Relaxed surfaces of GeCu3S4 (I-42m)

Miller indices refer to the conventional cell with roughly a = 5.2 Å, c = 20.9 Å. A slab's termination, or an adsorbate's site, needn't be the most stable one. Unless it was free, the lattice is the bulk crystal's, which may come from another functional.

A (001) slab (6 Cu, 2 Ge and 8 S atoms), relaxed in r2SCAN+rVV10:
16
Lattice="5.2082 0 0 0 5.2082 0 0 0 24.6017" pbc="T T F"
Cu 0 2.604 8.147
S 1.531 1.182 8.328
S 3.677 4.026 8.328
Cu 0 0 9.569
Ge 2.604 2.604 9.672
S 3.928 1.297 11.002
S 1.28 3.911 11.002
Cu 2.604 0 12.301
Cu 0 2.604 12.301
S 1.28 1.297 13.599
S 3.928 3.911 13.599
Ge 2.604 2.604 14.929
Cu 0 0 15.033
S 3.677 1.182 16.274
S 1.531 4.026 16.274
Cu 0 2.604 16.454

A (001) slab (6 Cu, 2 Ge and 8 S atoms), relaxed in r2SCAN+rVV10 with the first 8 atoms held:
16
Lattice="5.2082 0 0 0 5.2082 0 0 0 23.3089" pbc="T T F"
Cu 2.604 0 9.699
Cu 0 2.604 9.699
S 1.316 1.316 11.002
S 3.892 3.892 11.002
Cu 0 0 12.293
Ge 2.604 2.604 12.328
S 3.91 1.298 13.62
S 1.298 3.91 13.62
Ge 0.755 0.755 7.129
Cu 2.487 2.487 7.776
S 4.066 1.164 8.333
S 1.164 4.066 8.333
Cu 5.206 2.606 14.996
Cu 2.606 5.206 14.996
S 0.735 0.735 16.119
S 4.478 4.478 16.119

A (103) slab (36 Cu, 12 Ge and 48 S atoms), relaxed in r2SCAN+rVV10 with the first 34 atoms held:
96
Lattice="10.4164 0 0 -2.6041 13.0567 0 0 0 26.6591" pbc="T T F"
Cu 0 7.379 11.243
Cu 5.208 7.379 11.243
S 1.298 5.539 11.489
S 6.506 5.539 11.489
Cu 0 3.708 11.752
Cu 5.208 3.708 11.752
S 1.298 1.878 12.015
S 6.506 1.878 12.015
Cu 0 0.037 12.261
Cu 5.208 0.037 12.261
S -1.288 11.273 12.543
S 3.92 11.273 12.543
Cu 2.604 9.457 12.795
Cu 7.812 9.457 12.795
S -1.316 7.626 13.07
S 3.892 7.626 13.07
Ge 2.604 5.793 13.309
Ge 7.812 5.793 13.309
S 3.91 3.976 13.582
S 9.118 3.976 13.582
Cu 2.604 2.15 13.838
Cu 7.812 2.15 13.838
S 3.91 0.324 14.095
S 9.118 0.324 14.095
Ge 0 11.564 14.368
Ge 5.208 11.564 14.368
S 1.288 9.731 14.607
S 6.496 9.731 14.607
Cu 0 7.899 14.882
Cu 5.208 7.899 14.882
S 1.316 6.084 15.134
S 6.524 6.084 15.134
Cu 0 4.263 15.416
Cu 5.208 4.263 15.416
S 1.694 8.614 7.116
S 6.496 8.777 7.276
S 6.289 4.98 7.742
S 1.091 5.14 7.731
Cu 0.11 9.816 7.822
Cu 5.556 6.973 7.984
Cu 0.275 7.159 8.03
S 6.607 1.295 8.328
S 1.413 1.411 8.28
Cu 5.506 3.18 8.575
Cu 0.334 3.33 8.552
S 4.009 10.715 8.732
S -1.459 10.765 8.883
Cu -2.357 12.776 9.029
Ge 2.726 8.947 9.083
Ge 7.665 8.91 9.087
Cu 2.927 12.572 9.131
S 3.899 7.015 9.441
S -1.399 7.074 9.443
Cu 7.613 5.246 9.484
Cu 2.397 5.277 9.495
S 3.833 3.507 9.949
S 9.052 3.503 9.94
Ge 2.577 1.629 10.156
Ge 7.791 1.629 10.164
S 1.227 12.834 10.468
S 6.443 12.854 10.482
Cu -0.032 10.949 10.662
Cu 5.128 10.995 10.651
S 1.365 9.186 10.916
S 6.487 9.216 10.996
S 1.263 2.401 15.624
S 6.554 2.429 15.708
Cu -0.063 0.596 15.988
Cu 5.197 0.629 15.966
S -1.333 11.814 16.162
S 3.901 11.84 16.188
Cu 2.544 10.045 16.498
Cu 7.731 10.016 16.515
S -1.349 8.15 16.71
S 3.846 8.149 16.693
Cu 2.5 6.324 17.088
Cu 7.691 6.321 17.083
S 3.816 4.481 17.212
S 9.092 4.554 17.2
Ge 2.473 2.653 17.532
Ge 7.916 2.638 17.555
Cu 0.338 11.857 17.583
Cu 5.619 12.018 17.574
S 3.81 0.827 17.787
S 9.228 0.878 17.907
Ge 0.355 8.356 18.069
Ge 5.549 8.356 18.057
S 1.392 10.209 18.517
S 6.542 10.236 18.489
Cu 5.543 4.599 18.558
Cu 0.383 4.666 18.595
Cu 5.305 1.873 18.851
S 1.265 6.634 18.995
S 6.432 6.613 18.97
S 1.295 2.849 19.332
S 6.902 3.086 19.503

A (110) slab (18 Cu, 6 Ge and 24 S atoms), relaxed in r2SCAN+rVV10 with the first 16 atoms held:
48
Lattice="7.3655 0 0 -3.6827 10.4617 0 0 0 23.3664" pbc="T T F"
Ge 0 2.602 10.753
Cu 3.683 2.637 10.753
S 1.822 3.927 10.753
S 5.544 3.927 10.753
Cu 0 7.825 10.753
Ge 3.683 7.86 10.753
S -1.836 9.152 10.753
S 1.836 9.152 10.753
Cu 1.841 0 12.594
Cu 5.524 0 12.594
S 0 1.309 12.6
S 3.683 1.309 12.589
Cu -1.841 5.231 12.594
Cu 1.841 5.231 12.594
S 0 6.534 12.614
S 3.683 6.534 12.575
S 1.877 3.971 6.833
S 5.489 3.971 6.833
S -1.817 9.207 6.839
S 1.817 9.207 6.839
Cu 0 3.058 7.545
Ge 3.683 3.029 7.591
Ge 0 8.253 7.55
Cu 3.683 8.271 7.551
Cu 1.863 5.152 8.807
Cu 5.503 5.152 8.807
Cu -1.875 10.389 8.822
Cu 1.875 10.389 8.822
S 0 1.311 8.909
S 3.683 1.275 8.916
S 0 6.498 8.873
S 3.683 6.537 8.946
S 1.806 3.853 14.408
S 5.56 3.853 14.408
S -1.891 9.09 14.414
S 1.891 9.09 14.414
Ge 3.683 2.591 14.455
Ge 0 7.842 14.462
Cu 0 2.399 14.605
Cu 3.683 7.636 14.583
Cu 1.866 0.319 15.802
Cu 5.5 0.319 15.802
Cu -1.812 5.532 15.806
Cu 1.812 5.532 15.806
S 3.683 1.438 16.346
S 0 6.662 16.347
S 0 1.177 16.439
S 3.683 6.396 16.395

A (104) slab (36 Cu, 12 Ge and 48 S atoms), relaxed in r2SCAN+rVV10:
96
Lattice="5.2082 0 0 0 29.5261 0 0 0 23.3971" pbc="T T F"
S 1.302 22.227 6.836
S 1.249 29.499 6.821
S 1.072 7.42 6.903
S 1.338 18.645 6.913
S 1.331 25.889 6.856
S 1.359 3.655 7.004
S 1.356 11.167 7.025
S 1.157 14.921 6.993
Cu 0.289 5.514 7.481
Cu 0.291 9.309 7.516
Ge 0.322 27.681 7.536
Cu 0.291 1.792 7.576
Cu 0.313 13.04 7.551
Cu 0.346 16.815 7.603
Ge 0.363 20.444 7.623
Cu 0.365 24.063 7.59
Cu 2.359 7.432 8.691
Cu 2.455 0.048 8.777
Cu 2.414 14.847 8.804
Cu 2.449 22.209 8.836
S 3.799 1.871 8.937
Ge 2.55 3.74 8.866
S 3.81 5.639 8.881
S 3.809 9.233 8.909
Ge 2.567 11.134 8.881
Cu 2.554 18.454 8.89
Cu 2.49 25.842 8.864
S 3.828 27.727 8.913
S 3.823 13.018 8.957
S 3.867 16.615 8.998
S 3.842 20.37 8.971
S 3.85 24.02 8.964
S 1.27 0.02 10.729
Cu 5.185 1.875 10.745
S 1.244 3.756 10.721
Cu 5.14 5.612 10.725
S 1.279 7.44 10.708
Cu 5.153 9.28 10.742
S 1.279 11.139 10.744
Cu 5.142 12.979 10.8
S 1.283 14.809 10.791
S 1.284 18.491 10.795
S 1.267 22.194 10.792
Ge 5.143 24.017 10.815
S 1.222 25.861 10.771
Cu 5.135 27.725 10.791
Ge 5.181 16.65 10.852
Cu 5.163 20.336 10.851
Cu 2.558 3.742 12.546
Ge 2.577 7.428 12.545
Ge 2.538 0.061 12.582
S 3.871 1.884 12.605
S 3.888 5.587 12.602
S 3.887 9.269 12.606
Cu 2.538 11.1 12.597
Cu 2.531 25.879 12.606
S 3.826 27.743 12.626
S 3.883 12.939 12.653
Cu 2.549 14.798 12.655
S 3.883 16.638 12.689
Cu 2.536 18.466 12.672
S 3.848 20.322 12.676
Cu 2.581 22.204 12.652
S 3.874 24.058 12.668
S 1.246 0.058 14.433
S 1.238 3.709 14.426
S 1.263 7.463 14.399
S 1.219 11.06 14.44
Cu 5.158 5.624 14.507
Ge 5.171 12.944 14.516
S 1.205 14.845 14.488
S 1.206 18.439 14.516
Ge 5.154 20.338 14.531
S 1.194 22.207 14.46
S 1.224 25.877 14.484
Cu 5.094 27.763 14.533
Cu 5.053 1.869 14.561
Cu 5.018 9.231 14.593
Cu 5.06 24.03 14.62
Cu 4.963 16.646 14.706
Cu 2.969 0.015 15.807
Ge 2.967 3.634 15.774
Cu 2.95 7.263 15.794
Cu 2.917 11.038 15.846
Cu 2.895 22.286 15.821
Cu 2.895 14.769 15.881
Cu 2.893 18.564 15.916
Ge 2.926 25.924 15.861
S 3.761 9.157 16.404
S 3.96 12.911 16.372
S 3.963 20.423 16.393
S 3.942 5.433 16.484
S 3.676 16.659 16.494
S 3.935 27.715 16.541
S 3.906 1.851 16.561
S 3.854 24.105 16.576

A (114) slab (24 Cu, 8 Ge and 32 S atoms), relaxed in r2SCAN+rVV10 with the first 32 atoms held:
64
Lattice="7.3655 0 0 3.6827 12.7944 0 0 0 23.9526" pbc="T T F"
Cu 1.841 1.097 10.094
Cu 5.524 1.097 10.094
Cu 3.683 4.278 10.081
Ge 7.365 4.307 10.101
Cu 5.524 7.494 10.094
Cu 9.207 7.494 10.094
Ge 3.683 10.682 10.086
Cu 7.365 10.71 10.106
S 7.365 2.174 10.828
S 1.847 5.364 10.846
S 5.519 5.364 10.846
S 7.365 8.568 10.843
S 5.505 11.766 10.849
S 9.226 11.766 10.849
S 3.683 2.152 10.86
S 3.683 8.562 10.852
Ge 3.683 2.186 13.113
Cu 7.365 2.158 13.093
Cu 1.841 5.374 13.105
Cu 5.524 5.374 13.105
Cu 3.683 8.59 13.117
Ge 7.365 8.562 13.097
Cu 5.524 11.771 13.105
Cu 9.207 11.771 13.105
S 3.683 0.054 13.839
S 7.365 0.032 13.871
S 1.836 3.244 13.857
S 5.53 3.244 13.857
S 3.683 6.448 13.854
S 7.365 6.441 13.863
S 5.544 9.645 13.86
S 9.187 9.645 13.86
Ge 3.683 0.023 6.598
Ge 3.683 6.501 6.587
Cu 7.365 0.11 7.649
Cu 1.949 3.217 7.643
Cu 5.417 3.217 7.643
Cu 7.365 6.41 7.634
Cu 5.564 9.615 7.634
Cu 9.167 9.615 7.634
S 1.941 1.061 7.804
S 5.424 1.061 7.804
S 7.365 4.228 7.835
S 3.683 4.487 7.802
S 5.471 7.462 7.803
S 9.26 7.462 7.803
S 3.683 10.714 7.822
S 7.365 10.797 7.816
Ge 7.365 0.046 16.148
Ge 3.683 6.435 16.139
Cu 3.683 0.014 16.153
Cu 1.838 3.236 16.166
Cu 5.527 3.236 16.166
Cu 7.365 6.402 16.177
Cu 5.539 9.642 16.16
Cu 9.192 9.642 16.16
S 7.365 4.289 16.733
S 7.365 10.704 16.741
S 1.82 1.089 16.914
S 5.545 1.089 16.914
S 3.683 4.333 16.907
S 5.498 7.481 16.902
S 9.233 7.481 16.902
S 3.683 10.725 16.886

A (112) slab (18 Cu, 6 Ge and 24 S atoms), relaxed in r2SCAN+rVV10 with the first 20 atoms held:
48
Lattice="7.3655 0 0 0 11.091 0 0 0 24.1401" pbc="T T F"
S 0 10.494 10.112
S 3.683 10.49 10.122
Cu 3.683 6.158 10.544
Ge 0 6.191 10.555
S 1.847 7.41 10.985
S 5.519 7.41 10.985
Cu 1.841 3.1 11.419
Cu 5.524 3.1 11.419
S 0 4.336 11.834
S 3.683 4.323 11.871
Ge 0 0.009 12.283
Cu 3.683 0.042 12.295
S 1.822 1.259 12.723
S 5.544 1.259 12.723
Cu 1.841 8.034 13.156
Cu 5.524 8.034 13.156
S 0 9.267 13.596
S 3.683 9.271 13.586
Cu 0 4.935 14.018
Ge 3.683 4.968 14.029
S 1.831 8.943 7.266
S 5.534 8.943 7.266
Cu 0 7.801 7.705
Ge 3.683 7.917 7.769
S 3.683 5.738 8.185
S 0 5.678 8.367
Ge 3.683 1.081 8.495
Cu 1.897 4.541 8.532
Cu 5.469 4.541 8.532
S 1.93 2.489 9.218
S 5.436 2.489 9.218
Cu 0 1.465 9.371
Cu 1.876 9.229 9.57
Cu 5.49 9.229 9.57
S 1.821 6.189 14.467
S 5.544 6.189 14.467
Cu 1.809 1.955 14.922
Cu 5.557 1.955 14.922
S 0 3.132 15.266
S 3.683 3.175 15.332
Cu 0 9.848 15.846
Ge 3.683 10.033 15.762
S 1.838 0.099 16.196
S 5.528 0.099 16.196
Cu 1.893 7.368 16.313
Cu 5.473 7.368 16.313
S 0 8.034 17.089
S 3.683 8.297 17.177

A (105) slab (24 Cu, 8 Ge and 32 S atoms), relaxed in r2SCAN+rVV10 with the first 24 atoms held:
64
Lattice="5.2082 0 0 -2.6041 16.7027 0 0 0 26.981" pbc="T T F"
Cu 0 5.306 11.148
S 1.316 7.127 11.357
Cu 0 8.961 11.539
S 1.298 10.805 11.761
Cu 0 12.643 11.963
S 1.298 14.481 12.166
Cu 0 16.324 12.388
S 3.92 1.456 12.569
Cu 2.604 3.276 12.779
S 3.892 5.119 12.971
Ge 2.604 6.953 13.197
S -1.298 8.781 13.387
Cu 2.604 10.613 13.594
S -1.298 12.445 13.802
Ge 2.604 14.272 13.992
S -1.316 16.107 14.218
Cu 0 1.246 14.41
S 1.316 3.067 14.619
Cu 0 4.901 14.801
S 1.298 6.745 15.023
Cu 0 8.583 15.225
S 1.298 10.421 15.428
Cu 0 12.264 15.65
S 1.316 14.098 15.832
S 1.465 4.175 7.064
S 1.259 7.8 7.389
Cu 0.104 2.745 7.841
Ge 0.526 5.883 8.077
S 1.353 11.388 8.086
S 1.584 14.877 8.084
Cu 0.281 9.491 8.394
Cu 0.334 13.295 8.83
S 3.845 1.672 8.937
Cu 2.628 3.61 9.02
Cu 0.319 16.25 9.132
S 3.907 5.578 9.278
Cu 2.386 7.355 9.334
S -1.421 9.173 9.727
Ge 2.571 11.057 9.908
S -1.357 12.897 10.183
Cu 2.372 14.693 10.158
S -1.354 16.441 10.562
Ge 0.015 1.62 10.749
S 1.303 3.458 10.916
Cu -0.007 15.92 16.048
S 3.904 1.06 16.23
Ge 2.569 2.849 16.496
S 3.828 4.756 16.635
Cu 2.396 6.519 17.029
S 3.84 8.328 17.033
Ge 2.587 10.207 17.285
S -1.376 12.074 17.433
Cu 2.479 13.861 17.801
S -1.341 15.687 17.866
Cu 0.303 4.519 18.022
Cu -0.054 0.864 18.15
S 1.346 2.63 18.326
Cu 0.304 8.319 18.446
S 1.077 6.354 18.789
Cu 0.33 11.991 18.788
S 1.41 10.082 19.152
Ge 0.376 15.641 19.262
S 1.274 13.718 19.738
S 3.855 0.691 20.009

A (116) slab (30 Cu, 10 Ge and 40 S atoms), relaxed in r2SCAN+rVV10 with the first 29 atoms held:
80
Lattice="7.3655 0 0 0 15.2155 0 0 0 26.5028" pbc="T T F"
Cu 0 9.006 10.899
S 0 6.76 11.198
S 3.683 6.752 11.205
Cu 1.841 12.127 11.517
Cu 5.524 12.127 11.517
S 1.861 9.893 11.836
S 5.505 9.893 11.836
Cu 0 0.032 12.134
Ge 3.683 0.056 12.16
S 3.683 13.037 12.45
S 0 13.009 12.477
Cu 1.841 3.182 12.783
Cu 5.524 3.182 12.783
S 1.836 0.945 13.098
S 5.53 0.945 13.098
Ge 0 6.308 13.406
Cu 3.683 6.332 13.431
S 0 4.078 13.737
S 3.683 4.086 13.73
Cu 1.841 9.453 14.049
Cu 5.524 9.453 14.049
S 1.822 7.219 14.369
S 5.544 7.219 14.369
Ge 0 12.597 14.692
Cu 3.683 12.573 14.666
S 3.683 10.335 15.009
S 0 10.363 14.982
Cu 1.841 0.508 15.315
Cu 5.524 0.508 15.315
S 3.683 2.948 7.158
S 0 2.819 7.369
Cu 0 4.955 7.591
Ge 3.683 4.948 7.797
S 1.801 6.192 7.824
S 5.565 6.192 7.824
Ge 0 11.718 7.907
Cu 1.805 8.292 8.349
Cu 5.561 8.292 8.349
S 3.683 9.379 8.71
S 0 9.466 8.666
Cu 3.683 11.565 8.927
S 1.76 12.53 9.264
S 5.606 12.53 9.264
Cu 3.683 2.881 9.434
Ge 0 2.741 9.527
Cu 1.843 14.687 9.482
Cu 5.522 14.687 9.482
S 0 0.516 9.949
S 3.683 0.57 9.944
Cu 1.828 5.884 10.169
Cu 5.538 5.884 10.169
S 1.829 3.626 10.559
S 5.536 3.626 10.559
Ge 3.683 8.966 10.932
S 1.85 13.483 15.626
S 5.515 13.483 15.626
Ge 3.683 3.652 15.914
Cu 0 3.598 16.002
S 0 1.35 16.341
S 3.683 1.415 16.279
Cu 1.825 6.92 16.639
Cu 5.54 6.92 16.639
S 1.872 4.616 16.867
S 5.493 4.616 16.867
Ge 3.683 9.915 17.244
Cu 0 9.89 17.252
S 0 7.727 17.516
S 3.683 7.721 17.607
Cu 1.87 12.969 17.861
Cu 5.495 12.969 17.861
S 1.866 10.748 18.223
S 5.499 10.748 18.223
Cu 1.905 3.229 18.479
Cu 5.461 3.229 18.479
Ge 0 0.706 18.564
Cu 3.683 0.877 18.567
S 3.683 13.883 18.631
S 0 13.728 18.852
S 1.775 1.5 19.69
S 5.591 1.5 19.69

A (110) slab (36 Cu, 12 Ge and 48 S atoms), relaxed in r2SCAN+rVV10:
96
Lattice="7.3655 0 0 0 20.9234 0 0 0 25.1882" pbc="T T F"
S 1.876 4.105 6.793
S 5.49 4.105 6.793
S 1.825 9.111 6.87
S 5.54 9.111 6.87
Cu 0 3.236 7.545
Ge 3.683 3.229 7.621
Ge 0 8.201 7.595
Cu 3.683 8.227 7.65
S 3.683 16.76 8.649
S 3.683 1.305 8.742
Cu 1.867 5.167 8.827
Cu 5.498 5.167 8.827
S 3.683 11.712 8.828
S 0 16.999 8.775
S 0 1.48 8.899
Cu 1.87 10.346 8.877
Cu 5.495 10.346 8.877
S 0 6.508 8.988
S 0 11.522 8.952
S 3.683 6.527 9.073
Cu 1.836 15.899 9.33
Cu 5.529 15.899 9.33
Cu 1.82 0.349 9.401
Cu 5.545 0.349 9.401
Cu 3.683 18.023 10.435
Ge 0 18.262 10.601
Cu 3.683 2.604 10.71
Cu 0 12.825 10.675
Ge 3.683 12.878 10.702
S 1.832 14.204 10.721
S 5.534 14.204 10.721
S 1.903 19.502 10.65
S 5.463 19.502 10.65
Ge 0 2.669 10.815
S 1.832 3.959 10.78
S 5.533 3.959 10.78
S 1.839 9.104 10.828
S 5.526 9.104 10.828
Cu 0 7.78 10.933
Ge 3.683 7.806 10.911
S 0 16.936 12.44
S 3.683 1.254 12.549
Cu 1.851 15.62 12.492
Cu 5.515 15.62 12.492
S 3.683 16.945 12.459
Cu 1.847 20.851 12.478
Cu 5.519 20.851 12.478
S 0 1.238 12.554
S 0 11.699 12.634
S 3.683 11.715 12.639
Cu 1.851 5.159 12.696
Cu 5.515 5.159 12.696
S 0 6.474 12.748
S 3.683 6.483 12.729
Cu 1.847 10.389 12.71
Cu 5.519 10.389 12.71
Cu 0 18.242 14.255
Ge 3.683 18.267 14.277
Ge 0 13.131 14.373
S 1.832 14.421 14.408
S 5.533 14.421 14.408
S 1.839 19.565 14.36
S 5.526 19.565 14.36
Cu 0 2.364 14.513
Ge 3.683 2.416 14.486
S 1.832 3.743 14.467
S 5.534 3.743 14.467
S 1.903 9.04 14.538
S 5.463 9.04 14.538
Cu 3.683 13.065 14.478
Ge 0 7.801 14.587
Cu 3.683 7.561 14.753
Cu 1.82 10.811 15.787
Cu 5.545 10.811 15.787
Cu 1.836 5.437 15.858
Cu 5.529 5.437 15.858
S 3.683 16.988 16.115
S 0 1.06 16.236
S 0 16.97 16.2
S 0 11.942 16.289
Cu 1.87 20.807 16.311
Cu 5.495 20.807 16.311
S 3.683 1.251 16.36
S 0 6.538 16.413
S 3.683 11.767 16.447
Cu 1.867 15.629 16.362
Cu 5.498 15.629 16.362
S 3.683 6.298 16.539
Cu 3.683 18.689 17.538
Cu 0 13.698 17.643
Ge 3.683 13.691 17.568
Ge 0 18.662 17.593
S 1.825 19.573 18.318
S 5.54 19.573 18.318
S 1.876 14.567 18.395
S 5.49 14.567 18.395
